Relaxed structures: Ir(001) on Ca-ended CaSnO3(010) (orthorhombic perovskite structure)

The metal film is strained to fit the substrate, and the learned potential PET-MAD placed it. DFT then relaxed the substrate's upper half and the film's two nearest planes, with the rest of the film rigid.

The interface (16 Ca, 36 Ir, 48 O and 16 Sn atoms), relaxed in r2SCAN+rVV10:
116
Lattice="5.4976 5.6703 0 -5.4976 5.6703 0 0 0 33.6936" pbc="T T F"
O 1.015 3.944 5.5
O -3.767 6.779 5.5
O 1.731 6.779 5.5
O 1.015 9.614 5.5
Sn 2.649 2.864 5.933
Sn -5.401 5.699 5.933
Sn 0.097 5.699 5.933
Sn 2.649 8.534 5.933
O -1.174 1.606 6.255
O -1.578 4.441 6.255
O 3.92 4.441 6.255
O -1.174 7.276 6.255
Ca -0.117 3.124 7.794
Ca -2.634 5.959 7.794
Ca 2.863 5.959 7.794
Ca -0.117 8.794 7.794
O 2.163 2.62 7.878
O -4.914 5.455 7.878
O 0.584 5.455 7.878
O 2.163 8.29 7.878
O -1.101 1.672 9.361
O -1.65 4.507 9.361
O 3.848 4.507 9.361
O -1.101 7.342 9.361
Sn -0.001 5.661 9.84
Sn -2.749 8.496 9.84
Sn 2.748 8.496 9.84
Sn -0.001 11.331 9.84
O 1.094 3.978 10.271
O -3.844 6.813 10.271
O 1.653 6.813 10.271
O 1.094 9.649 10.271
Ca 0.078 2.528 11.799
O -2.176 3.053 11.799
Ca -2.827 5.364 11.799
Ca 2.671 5.364 11.799
O -0.573 5.888 11.799
O 4.925 5.888 11.799
Ca 0.078 8.199 11.799
O -2.176 8.723 11.799
O -3.833 6.8 13.346
O 1.075 3.967 13.353
O 1.671 6.8 13.362
O 1.079 9.635 13.354
Sn -2.75 2.837 13.776
Sn -0.003 5.668 13.775
Sn 5.493 5.668 13.766
Sn -2.751 8.501 13.763
O -1.089 1.695 14.205
O -1.664 4.528 14.211
O 3.826 4.531 14.178
O -1.087 7.362 14.198
O 2.182 2.608 15.727
Ca -0.079 3.144 15.74
O -4.95 5.449 15.738
Ca -2.692 5.968 15.736
Ca 2.822 5.987 15.698
Ca -0.077 8.806 15.724
O 0.57 5.455 15.755
O 2.175 8.29 15.761
O 3.807 4.539 17.23
O -1.103 1.736 17.3
O -1.695 4.561 17.312
O -1.052 7.356 17.308
Sn 2.739 2.826 17.691
Sn 0.012 5.651 17.741
Sn 5.467 5.663 17.709
Sn 2.732 8.514 17.752
O 1.062 3.962 18.115
O -3.858 6.808 18.058
O 1.075 9.643 18.142
O 1.654 6.827 18.237
Ca 0.011 2.464 19.54
Ca 2.807 5.267 19.542
Ca -2.779 5.435 19.519
Ca -0.084 8.196 19.515
O -2.255 8.681 19.626
O -2.158 3.204 19.74
O 4.964 5.881 19.655
O -0.54 5.837 19.751
Ir -2.238 3.356 21.863
Ir -0.452 5.458 21.859
Ir 1.422 7.246 22.095
Ir 4.021 6.438 22.29
Ir -1.258 8.071 22.327
Ir 0.612 9.938 22.306
Ir 0.416 2.591 22.392
Ir 2.196 4.518 22.365
Ir -3.12 6.235 22.368
Ir 0.474 0.61 24.149
Ir 4.154 4.408 24.136
Ir 2.312 2.528 24.169
Ir -3.14 4.391 24.215
Ir 0.419 4.435 24.223
Ir -1.331 6.281 24.247
Ir -1.38 2.532 24.253
Ir 2.312 6.281 24.293
Ir 0.484 8.199 24.277
Ir 0.478 2.518 26.189
Ir -1.355 4.408 26.189
Ir 2.311 4.408 26.189
Ir -3.187 6.299 26.189
Ir 0.478 6.298 26.189
Ir 4.143 6.299 26.189
Ir -1.354 8.189 26.189
Ir 2.311 8.189 26.189
Ir 0.478 10.079 26.189
Ir 0.478 0.628 28.106
Ir -1.354 2.518 28.106
Ir 2.311 2.518 28.106
Ir -3.187 4.408 28.106
Ir 0.478 4.408 28.106
Ir 4.143 4.408 28.106
Ir -1.354 6.298 28.106
Ir 2.311 6.298 28.106
Ir 0.478 8.188 28.106

The strained film alone (36 Ir atoms), relaxed in r2SCAN+rVV10:
36
Lattice="5.4976 5.6703 0 -5.4976 5.6703 0 0 0 33.6936" pbc="T T F"
Ir -2.276 3.464 22.059
Ir -0.437 5.355 22.057
Ir 1.395 7.245 22.053
Ir 0.363 2.653 22.315
Ir 2.179 4.555 22.311
Ir -3.069 6.165 22.315
Ir 4.009 6.457 22.309
Ir -1.227 8.038 22.31
Ir 0.616 9.923 22.308
Ir 0.477 0.626 24.113
Ir 2.311 2.52 24.115
Ir 4.144 4.41 24.113
Ir -1.361 2.512 24.286
Ir -3.179 4.416 24.284
Ir 0.469 4.402 24.282
Ir -1.347 6.305 24.286
Ir 2.304 6.292 24.28
Ir 0.485 8.195 24.28
Ir 0.478 2.518 26.189
Ir -1.355 4.408 26.189
Ir 2.311 4.408 26.189
Ir -3.187 6.299 26.189
Ir 0.478 6.298 26.189
Ir 4.143 6.299 26.189
Ir -1.354 8.189 26.189
Ir 2.311 8.189 26.189
Ir 0.478 10.079 26.189
Ir 0.478 0.628 28.106
Ir -1.354 2.518 28.106
Ir 2.311 2.518 28.106
Ir -3.187 4.408 28.106
Ir 0.478 4.408 28.106
Ir 4.143 4.408 28.106
Ir -1.354 6.298 28.106
Ir 2.311 6.298 28.106
Ir 0.478 8.188 28.106

The substrate's slab alone (16 Ca, 48 O and 16 Sn atoms), relaxed in r2SCAN+rVV10:
80
Lattice="5.4976 5.6703 0 -5.4976 5.6703 0 0 0 33.6936" pbc="T T F"
O 1.015 3.944 5.5
O -3.767 6.779 5.5
O 1.731 6.779 5.5
O 1.015 9.614 5.5
Sn 2.649 2.864 5.933
Sn -5.401 5.699 5.933
Sn 0.097 5.699 5.933
Sn 2.649 8.534 5.933
O -1.174 1.606 6.255
O -1.578 4.441 6.255
O 3.92 4.441 6.255
O -1.174 7.276 6.255
Ca -0.117 3.124 7.794
Ca -2.634 5.959 7.794
Ca 2.863 5.959 7.794
Ca -0.117 8.794 7.794
O 2.163 2.62 7.878
O -4.914 5.455 7.878
O 0.584 5.455 7.878
O 2.163 8.29 7.878
O -1.101 1.672 9.361
O -1.65 4.507 9.361
O 3.848 4.507 9.361
O -1.101 7.342 9.361
Sn -0.001 5.661 9.84
Sn -2.749 8.496 9.84
Sn 2.748 8.496 9.84
Sn -0.001 11.331 9.84
O 1.094 3.978 10.271
O -3.844 6.813 10.271
O 1.653 6.813 10.271
O 1.094 9.649 10.271
Ca 0.078 2.528 11.799
O -2.176 3.053 11.799
Ca -2.827 5.364 11.799
Ca 2.671 5.364 11.799
O -0.573 5.888 11.799
O 4.925 5.888 11.799
Ca 0.078 8.199 11.799
O -2.176 8.723 11.799
O 1.083 3.971 13.341
O -3.832 6.806 13.341
O 1.665 6.806 13.341
O 1.083 9.641 13.341
Sn 2.748 2.834 13.77
Sn -5.497 5.669 13.77
Sn 0 5.669 13.77
Sn 2.748 8.504 13.77
O -1.083 1.696 14.192
O -1.666 4.531 14.192
O 3.832 4.531 14.192
O -1.083 7.366 14.192
O 2.182 2.612 15.737
Ca -0.075 3.144 15.729
O -4.931 5.447 15.737
O 0.566 5.447 15.737
Ca -2.674 5.979 15.729
Ca 2.823 5.979 15.729
O 2.182 8.282 15.737
Ca -0.075 8.814 15.729
O -1.048 1.726 17.289
O -1.702 4.561 17.289
O 3.796 4.561 17.289
O -1.048 7.396 17.289
Sn 2.732 2.818 17.719
Sn -5.481 5.653 17.719
Sn 0.016 5.653 17.719
Sn 2.732 8.488 17.719
O 1.033 3.916 18.106
O -3.782 6.751 18.106
O 1.716 6.751 18.106
O 1.033 9.586 18.106
Ca -0.125 2.473 19.487
Ca -2.624 5.308 19.487
Ca 2.873 5.308 19.487
Ca -0.125 8.143 19.487
O -2.272 3.062 19.669
O -0.477 5.897 19.669
O 5.021 5.897 19.669
O -2.272 8.732 19.669

The strained film alone (36 Ir atoms), relaxed in r2SCAN+rVV10:
36
Lattice="5.4976 5.6703 0 -5.4976 5.6703 0 0 0 33.6936" pbc="T T F"
Ir 0.192 1.904 21.832
Ir -1.641 3.794 21.832
Ir 2.024 3.794 21.832
Ir -3.473 5.684 21.832
Ir 0.192 5.684 21.832
Ir 3.857 5.684 21.832
Ir -1.641 7.574 21.832
Ir 2.024 7.574 21.832
Ir 0.192 9.464 21.832
Ir -1.64 1.905 23.71
Ir -3.472 3.795 23.71
Ir 0.193 3.795 23.71
Ir -5.305 5.685 23.71
Ir -1.64 5.685 23.71
Ir 2.025 5.685 23.71
Ir -3.472 7.575 23.71
Ir 0.193 7.575 23.71
Ir -1.64 9.465 23.71
Ir 0.193 1.905 25.698
Ir -1.64 3.795 25.698
Ir 2.025 3.795 25.698
Ir -3.472 5.686 25.698
Ir 0.193 5.686 25.698
Ir 3.858 5.686 25.698
Ir -1.64 7.576 25.698
Ir 2.025 7.576 25.698
Ir 0.193 9.466 25.698
Ir -1.64 1.905 27.615
Ir -3.472 3.795 27.615
Ir 0.193 3.795 27.615
Ir -5.305 5.685 27.615
Ir -1.64 5.685 27.615
Ir 2.025 5.685 27.615
Ir -3.472 7.575 27.615
Ir 0.193 7.576 27.615
Ir -1.64 9.466 27.615
